Relaxed structures from a DFT study of SiMe4 adsorbed on amorphous HfO2 with 6.7 OH per nm²

They can include metastable forms and reference structures, such as a clean host or a free molecule. Learned potentials proposed many of the starting structures, and made any amorphous part.

A slab (C4H26Hf28O63Si), relaxed in r2SCAN+rVV10 with the first 49 atoms held:
122
Lattice="11.0452 0 0 -0.3012 10.8186 0 0 0 34" pbc="T T F"
H 3.936 6.808 5
O 4.146 7.473 5.655
H 0.503 1.544 6.021
H 2.618 3.776 6.006
O 1.034 0.885 6.479
O 1.971 3.436 6.627
H 6.892 8.544 6.691
O 1.544 9.102 6.869
O 9.528 8.735 7.066
Hf 3.057 7.979 7.209
H 4.377 10.627 7.22
O 2.018 6.307 7.3
O 4.565 9.685 7.311
O 6.901 8.257 7.61
Hf -0.088 9.996 7.559
O 10.165 4.413 7.75
Hf 2.333 1.742 7.914
O 4.261 1.958 7.916
Hf 1.026 4.792 7.981
H 6.879 6.044 7.958
O 9.872 0.572 8.287
O 6.962 5.309 8.578
O 7.571 2.533 8.751
Hf 8.725 8.243 8.782
O 1.72 0.124 8.932
Hf 5.617 9.168 9.042
O 1.548 3.061 9.13
Hf 8.717 4.309 9.109
O 3.958 7.954 9.117
Hf 5.618 2.347 9.356
O 9.403 6.454 9.389
O 10.53 9.066 9.431
O 5.564 0.263 9.567
Hf 8.797 1.012 9.78
O 7.66 9.826 9.836
O 0.983 5.385 9.872
O 5.046 4.194 9.951
O 6.887 7.56 9.973
O 9.74 2.813 10.215
Hf 6.206 5.764 10.69
O 1.466 8.172 10.661
Hf 0.733 10.249 10.7
Hf -0.152 6.857 10.828
Hf 0.517 3.438 10.92
O 7.726 4.499 10.956
O 4.279 2.079 11.061
O 6.846 1.814 11.203
Hf 3.387 7.977 11.179
O 5.192 9.052 11.168
O 9.967 0.162 11.255
O 0.985 1.479 11.338
O 4.174 6.114 11.329
Hf 5.153 0.299 11.634
O 10.296 5.039 11.593
O 2.801 10.178 11.551
Hf 7.382 8.696 11.747
Hf 4.026 4.003 11.766
O 9.407 8.093 11.788
O 2.089 3.875 12.161
O 6.739 6.883 12.471
O 6.687 10.459 12.493
Hf 7.483 3.128 12.606
O 5.773 4.243 12.608
O 0.456 9.905 12.728
O 0.391 6.87 12.917
Hf 10.793 1.063 12.987
O 8.859 1.718 13.235
O -0.071 3.155 13.22
O 3.018 8.111 13.243
O 4.436 0.159 13.533
Hf 10.223 5.151 13.579
Hf 10.158 8.595 13.747
O 8.283 4.691 13.806
O 7.943 8.764 13.835
Hf 2.252 10.088 13.761
H 5.794 4.87 13.919
O 3.197 5.204 14.017
Hf 7.917 0.132 14.142
O 1.576 1.227 14.068
O 6.577 1.876 14.107
Hf 1.861 3.329 14.16
O 3.901 2.862 14.296
Hf 7.418 6.699 14.385
Hf 1.926 6.805 14.375
O 9.631 10.516 14.383
O 9.461 6.84 14.616
O 0.741 5.049 14.823
O 5.875 5.314 14.838
O 0.993 8.623 14.86
Hf 4.933 1.335 15.087
H 9.252 2.421 15.669
O 3.12 10.687 15.71
O 6.25 10.707 15.715
Hf 4.183 4.682 15.803
O 6.612 7.675 15.937
H 6.152 9.776 15.995
O 2.351 3.592 16.249
O 2.943 6.457 16.176
H 10.852 2.745 16.334
H 6.041 7.167 16.532
H 2.518 10.743 16.458
C 9.871 2.321 16.567
O 5.05 2.822 16.606
H 1.687 4.18 16.628
H 7.592 4.636 16.606
H 10.024 1.258 16.767
H 9.146 5.442 16.875
H 3.161 6.927 16.984
C 8.367 4.839 17.353
H 5.49 2.829 17.458
O 4.91 5.548 17.484
H 7.16 1.642 17.889
Si 9.073 3.229 17.996
H 5.676 5.216 17.955
H 7.936 5.455 18.148
C 7.702 2.15 18.692
H 0.078 4.247 18.962
H 8.113 1.363 19.331
H 6.991 2.717 19.302
C 10.339 3.58 19.329
H 10.822 2.662 19.672
H 9.883 4.059 20.198

A slab (C4H26Hf28O63Si), relaxed in r2SCAN+rVV10 with the first 49 atoms held:
122
Lattice="11.0452 0 0 -0.3012 10.8186 0 0 0 34" pbc="T T F"
H 3.936 6.808 5
O 4.146 7.473 5.655
H 0.503 1.544 6.021
H 2.618 3.776 6.006
O 1.034 0.885 6.479
O 1.971 3.436 6.627
H 6.892 8.544 6.691
O 1.544 9.102 6.869
O 9.528 8.735 7.066
Hf 3.057 7.979 7.209
H 4.377 10.627 7.22
O 2.018 6.307 7.3
O 4.565 9.685 7.311
O 6.901 8.257 7.61
Hf -0.088 9.996 7.559
O 10.165 4.413 7.75
Hf 2.333 1.742 7.914
O 4.261 1.958 7.916
Hf 1.026 4.792 7.981
H 6.879 6.044 7.958
O 9.872 0.572 8.287
O 6.962 5.309 8.578
O 7.571 2.533 8.751
Hf 8.725 8.243 8.782
O 1.72 0.124 8.932
Hf 5.617 9.168 9.042
O 1.548 3.061 9.13
Hf 8.717 4.309 9.109
O 3.958 7.954 9.117
Hf 5.618 2.347 9.356
O 9.403 6.454 9.389
O 10.53 9.066 9.431
O 5.564 0.263 9.567
Hf 8.797 1.012 9.78
O 7.66 9.826 9.836
O 0.983 5.385 9.872
O 5.046 4.194 9.951
O 6.887 7.56 9.973
O 9.74 2.813 10.215
Hf 6.206 5.764 10.69
O 1.466 8.172 10.661
Hf 0.733 10.249 10.7
Hf -0.152 6.857 10.828
Hf 0.517 3.438 10.92
O 7.726 4.499 10.956
O 4.279 2.079 11.061
O 6.846 1.814 11.203
Hf 3.387 7.977 11.179
O 5.192 9.052 11.168
O 9.963 0.163 11.258
O 0.984 1.477 11.338
O 4.175 6.114 11.329
Hf 5.154 0.299 11.634
O 10.292 5.039 11.589
O 2.798 10.178 11.55
Hf 7.381 8.694 11.748
Hf 4.029 4.003 11.77
O 9.404 8.091 11.793
O 2.091 3.881 12.156
O 6.734 6.882 12.47
O 6.689 10.458 12.494
Hf 7.483 3.126 12.606
O 5.777 4.244 12.61
O 0.452 9.902 12.728
O 0.389 6.871 12.915
Hf 10.789 1.061 12.986
O 8.859 1.72 13.248
O -0.071 3.154 13.208
O 3.018 8.111 13.241
O 4.435 0.151 13.532
Hf 10.228 5.151 13.572
O 8.287 4.689 13.816
Hf 10.157 8.594 13.752
O 7.937 8.758 13.842
Hf 2.25 10.085 13.76
H 5.802 4.858 13.933
O 3.207 5.207 14.015
Hf 7.915 0.133 14.145
O 1.571 1.224 14.068
O 6.57 1.872 14.1
Hf 1.861 3.323 14.151
O 3.896 2.856 14.278
Hf 7.423 6.689 14.383
Hf 1.929 6.801 14.371
O 9.628 10.515 14.386
O 9.465 6.833 14.621
O 0.751 5.043 14.805
O 5.885 5.3 14.852
O 0.992 8.62 14.858
Hf 4.927 1.337 15.083
H 9.524 2.832 15.677
O 3.118 10.684 15.708
O 6.252 10.719 15.724
Hf 4.18 4.681 15.804
O 6.67 7.614 15.985
H 6.151 9.797 16.025
O 2.352 3.578 16.237
O 2.94 6.458 16.171
H -0.01 2.231 16.399
H 2.522 10.733 16.46
C 9.974 2.419 16.586
O 5.038 2.818 16.602
H 1.671 4.148 16.614
H 6.083 7.109 16.569
H 9.516 1.44 16.766
H 10.087 5.73 16.94
H 3.141 6.916 16.991
H 5.649 2.885 17.34
H 7.406 4.1 17.304
O 4.893 5.55 17.488
H 0.45 5.246 17.881
C 10.402 5.242 17.866
H 5.578 5.165 18.039
Si 9.678 3.528 18.067
C 7.813 3.698 18.239
H 7.369 2.717 18.433
H 10.075 5.872 18.698
H 7.539 4.366 19.06
H 0.427 2.593 19.496
C 10.391 2.718 19.594
H 9.958 1.729 19.76
H 10.208 3.317 20.489

A slab (C4H26Hf28O63Si), relaxed in r2SCAN+rVV10 with the first 49 atoms held:
122
Lattice="11.0452 0 0 -0.3012 10.8186 0 0 0 34" pbc="T T F"
H 3.936 6.808 5
O 4.146 7.473 5.655
H 0.503 1.544 6.021
H 2.618 3.776 6.006
O 1.034 0.885 6.479
O 1.971 3.436 6.627
H 6.892 8.544 6.691
O 1.544 9.102 6.869
O 9.528 8.735 7.066
Hf 3.057 7.979 7.209
H 4.377 10.627 7.22
O 2.018 6.307 7.3
O 4.565 9.685 7.311
O 6.901 8.257 7.61
Hf -0.088 9.996 7.559
O 10.165 4.413 7.75
Hf 2.333 1.742 7.914
O 4.261 1.958 7.916
Hf 1.026 4.792 7.981
H 6.879 6.044 7.958
O 9.872 0.572 8.287
O 6.962 5.309 8.578
O 7.571 2.533 8.751
Hf 8.725 8.243 8.782
O 1.72 0.124 8.932
Hf 5.617 9.168 9.042
O 1.548 3.061 9.13
Hf 8.717 4.309 9.109
O 3.958 7.954 9.117
Hf 5.618 2.347 9.356
O 9.403 6.454 9.389
O 10.53 9.066 9.431
O 5.564 0.263 9.567
Hf 8.797 1.012 9.78
O 7.66 9.826 9.836
O 0.983 5.385 9.872
O 5.046 4.194 9.951
O 6.887 7.56 9.973
O 9.74 2.813 10.215
Hf 6.206 5.764 10.69
O 1.466 8.172 10.661
Hf 0.733 10.249 10.7
Hf -0.152 6.857 10.828
Hf 0.517 3.438 10.92
O 7.726 4.499 10.956
O 4.279 2.079 11.061
O 6.846 1.814 11.203
Hf 3.387 7.977 11.179
O 5.192 9.052 11.168
O 9.967 0.161 11.255
O 0.985 1.479 11.338
O 4.175 6.114 11.329
Hf 5.153 0.299 11.634
O 10.295 5.039 11.593
O 2.801 10.178 11.552
Hf 7.382 8.697 11.747
Hf 4.026 4.003 11.765
O 9.406 8.093 11.788
O 2.089 3.875 12.161
O 6.739 6.883 12.471
O 6.687 10.459 12.494
Hf 7.483 3.128 12.606
O 5.772 4.243 12.608
O 0.456 9.905 12.728
O 0.391 6.87 12.917
Hf 10.793 1.063 12.987
O 8.859 1.717 13.233
O -0.071 3.155 13.221
O 3.018 8.111 13.243
O 4.436 0.16 13.534
Hf 10.223 5.15 13.579
Hf 10.158 8.595 13.747
O 8.283 4.691 13.807
O 7.943 8.764 13.835
Hf 2.252 10.088 13.761
H 5.793 4.87 13.919
O 3.196 5.204 14.018
Hf 7.918 0.133 14.142
O 1.576 1.227 14.068
O 6.578 1.876 14.108
Hf 1.861 3.328 14.16
O 3.901 2.862 14.298
Hf 7.417 6.699 14.385
Hf 1.926 6.805 14.375
O 9.631 10.516 14.383
O 9.46 6.84 14.616
O 0.74 5.049 14.824
O 5.874 5.314 14.839
O 0.993 8.623 14.861
Hf 4.934 1.335 15.088
H 9.188 2.414 15.68
O 3.12 10.686 15.711
O 6.25 10.707 15.715
Hf 4.182 4.681 15.804
O 6.611 7.676 15.936
H 6.152 9.776 15.995
O 2.349 3.591 16.249
O 2.942 6.456 16.176
H 10.804 2.725 16.306
H 6.04 7.168 16.532
H 2.518 10.742 16.458
C 9.825 2.314 16.567
O 5.049 2.821 16.608
H 1.683 4.177 16.628
H 7.586 4.656 16.616
H 9.971 1.251 16.775
H 9.149 5.45 16.869
H 3.159 6.926 16.985
C 8.368 4.857 17.356
H 5.483 2.829 17.463
O 4.908 5.546 17.485
H 7.143 1.665 17.94
Si 9.065 3.244 18.002
H 5.675 5.215 17.957
H 7.947 5.481 18.15
C 7.691 2.188 18.73
H 0.097 4.245 18.923
H 6.986 2.772 19.33
C 10.358 3.588 19.309
H 8.1 1.414 19.384
H 10.836 2.667 19.649
H 9.923 4.079 20.183

A slab (C4H26Hf28O63Si), relaxed in r2SCAN+rVV10 with the first 49 atoms held:
122
Lattice="11.0452 0 0 -0.3012 10.8186 0 0 0 34" pbc="T T F"
H 3.936 6.808 5
O 4.146 7.473 5.655
H 0.503 1.544 6.021
H 2.618 3.776 6.006
O 1.034 0.885 6.479
O 1.971 3.436 6.627
H 6.892 8.544 6.691
O 1.544 9.102 6.869
O 9.528 8.735 7.066
Hf 3.057 7.979 7.209
H 4.377 10.627 7.22
O 2.018 6.307 7.3
O 4.565 9.685 7.311
O 6.901 8.257 7.61
Hf -0.088 9.996 7.559
O 10.165 4.413 7.75
Hf 2.333 1.742 7.914
O 4.261 1.958 7.916
Hf 1.026 4.792 7.981
H 6.879 6.044 7.958
O 9.872 0.572 8.287
O 6.962 5.309 8.578
O 7.571 2.533 8.751
Hf 8.725 8.243 8.782
O 1.72 0.124 8.932
Hf 5.617 9.168 9.042
O 1.548 3.061 9.13
Hf 8.717 4.309 9.109
O 3.958 7.954 9.117
Hf 5.618 2.347 9.356
O 9.403 6.454 9.389
O 10.53 9.066 9.431
O 5.564 0.263 9.567
Hf 8.797 1.012 9.78
O 7.66 9.826 9.836
O 0.983 5.385 9.872
O 5.046 4.194 9.951
O 6.887 7.56 9.973
O 9.74 2.813 10.215
Hf 6.206 5.764 10.69
O 1.466 8.172 10.661
Hf 0.733 10.249 10.7
Hf -0.152 6.857 10.828
Hf 0.517 3.438 10.92
O 7.726 4.499 10.956
O 4.279 2.079 11.061
O 6.846 1.814 11.203
Hf 3.387 7.977 11.179
O 5.192 9.052 11.168
O 9.963 0.163 11.258
O 0.985 1.477 11.338
O 4.175 6.114 11.329
Hf 5.154 0.299 11.634
O 10.292 5.04 11.589
O 2.798 10.178 11.55
Hf 7.381 8.694 11.748
Hf 4.029 4.003 11.77
O 9.404 8.092 11.793
O 2.09 3.881 12.157
O 6.734 6.882 12.47
O 6.69 10.458 12.494
Hf 7.483 3.126 12.606
O 5.777 4.244 12.61
O 0.451 9.903 12.728
O 0.389 6.871 12.915
Hf 10.789 1.061 12.986
O 8.859 1.72 13.248
O -0.071 3.154 13.208
O 3.018 8.111 13.242
O 4.436 0.151 13.532
Hf 10.228 5.151 13.572
O 8.288 4.689 13.816
Hf 10.157 8.594 13.752
O 7.937 8.758 13.842
Hf 2.25 10.085 13.76
H 5.802 4.858 13.932
O 3.207 5.207 14.015
Hf 7.915 0.133 14.145
O 1.571 1.224 14.068
O 6.57 1.872 14.1
Hf 1.861 3.324 14.151
O 3.896 2.857 14.277
Hf 7.423 6.689 14.383
Hf 1.928 6.802 14.371
O 9.628 10.515 14.386
O 9.465 6.833 14.621
O 0.751 5.043 14.805
O 5.885 5.301 14.851
O 0.992 8.62 14.858
Hf 4.927 1.338 15.082
H 9.536 2.836 15.674
O 3.117 10.685 15.707
O 6.252 10.72 15.724
Hf 4.181 4.682 15.804
O 6.671 7.613 15.986
H 6.151 9.798 16.026
O 2.353 3.579 16.237
O 2.939 6.459 16.172
H 0.004 2.247 16.403
H 2.521 10.735 16.459
C 9.986 2.43 16.586
O 5.037 2.818 16.602
H 1.673 4.15 16.614
H 6.084 7.108 16.57
H 9.534 1.448 16.768
H 10.062 5.746 16.932
H 3.142 6.918 16.99
H 5.647 2.884 17.341
H 7.404 4.094 17.3
O 4.895 5.551 17.488
H 0.436 5.274 17.861
C 10.387 5.261 17.855
H 5.58 5.167 18.038
Si 9.68 3.542 18.062
C 7.814 3.693 18.234
H 7.379 2.706 18.422
H 10.063 5.889 18.691
H 7.532 4.354 19.058
H 0.439 2.633 19.494
C 10.402 2.745 19.593
H 9.981 1.751 19.761
H 10.212 3.345 20.486
